Relaxed crystal structures

Zr4BeB7 (P-6m2), relaxed in r2SCAN:
{"group": "P-6m2", "cell": {"a": 6.455, "c": 3.526}, "sites": [["Zr", "1c", "1/3", "2/3", 0], ["Zr", "3j", 0.8316, 0.1684, 0], ["Be", "1b", 0, 0, 0.5], ["B", "1f", "2/3", "1/3", 0.5], ["B", "3k", 0.1715, 0.8285, 0.5], ["B", "3k", 0.4981, 0.5019, 0.5]]}

Zr6BeB11 (P-62m), relaxed in r2SCAN:
{"group": "P-62m", "cell": {"a": 5.554, "c": 7.07}, "sites": [["Zr", "6i", 0.6654, 0, 0.2497], ["Be", "1b", 0, 0, 0.5], ["B", "2d", "1/3", "2/3", 0.5], ["B", "3g", 0.3463, 0, 0.5], ["B", "1a", 0, 0, 0], ["B", "2c", "1/3", "2/3", 0], ["B", "3f", 0.3345, 0, 0]]}

Zr6SiB11 (P-62m), relaxed in r2SCAN:
{"group": "P-62m", "cell": {"a": 5.576, "c": 7.197}, "sites": [["Zr", "6i", 0.6613, 0, 0.2433], ["Si", "1b", 0, 0, 0.5], ["B", "2d", "1/3", "2/3", 0.5], ["B", "3g", 0.3585, 0, 0.5], ["B", "1a", 0, 0, 0], ["B", "2c", "1/3", "2/3", 0], ["B", "3f", 0.3324, 0, 0]]}

Zr3BeB5 (P-6m2), relaxed in r2SCAN:
{"group": "P-6m2", "cell": {"a": 3.244, "c": 10.585}, "sites": [["Zr", "1a", 0, 0, 0], ["Zr", "2g", 0, 0, 0.3319], ["Be", "1d", "1/3", "2/3", 0.5], ["B", "1f", "2/3", "1/3", 0.5], ["B", "2h", "1/3", "2/3", 0.167], ["B", "2i", "2/3", "1/3", 0.1659]]}

Zr4BeB7 (P-6m2), relaxed in r2SCAN:
{"group": "P-6m2", "cell": {"a": 3.225, "c": 14.126}, "sites": [["Zr", "2g", 0, 0, 0.1243], ["Zr", "2g", 0, 0, 0.3738], ["Be", "1d", "1/3", "2/3", 0.5], ["B", "1f", "2/3", "1/3", 0.5], ["B", "2h", "1/3", "2/3", 0.2499], ["B", "2i", "2/3", "1/3", 0.2491], ["B", "1c", "1/3", "2/3", 0], ["B", "1e", "2/3", "1/3", 0]]}

Zr4BeB7 (P6/mmm), relaxed in r2SCAN:
{"group": "P6/mmm", "cell": {"a": 6.454, "c": 7.06}, "sites": [["Zr", "2e", 0, 0, 0.2503], ["Zr", "6i", 0.5, 0, 0.2491], ["Be", "2d", "1/3", "2/3", 0.5], ["B", "6m", 0.161, 0.322, 0.5], ["B", "2c", "1/3", "2/3", 0], ["B", "6l", 0.1662, 0.3324, 0]]}

Zr4BeB7 (Cmm2), relaxed in r2SCAN:
{"group": "Cmm2", "cell": {"a": 6.454, "b": 7.06, "c": 5.585}, "sites": [["Zr", "4e", 0, 0.2512, 0.665], ["Zr", "4c", 0.25, 0.25, 0.1685], ["Be", "2a", 0, 0, -0.0008], ["B", "2a", 0, 0, 0.3454], ["B", "2b", 0, 0.5, -0.0022], ["B", "2b", 0, 0.5, 0.3308], ["B", "4d", 0.2516, 0, 0.502], ["B", "4d", 0.2587, 0, 0.8285]]}
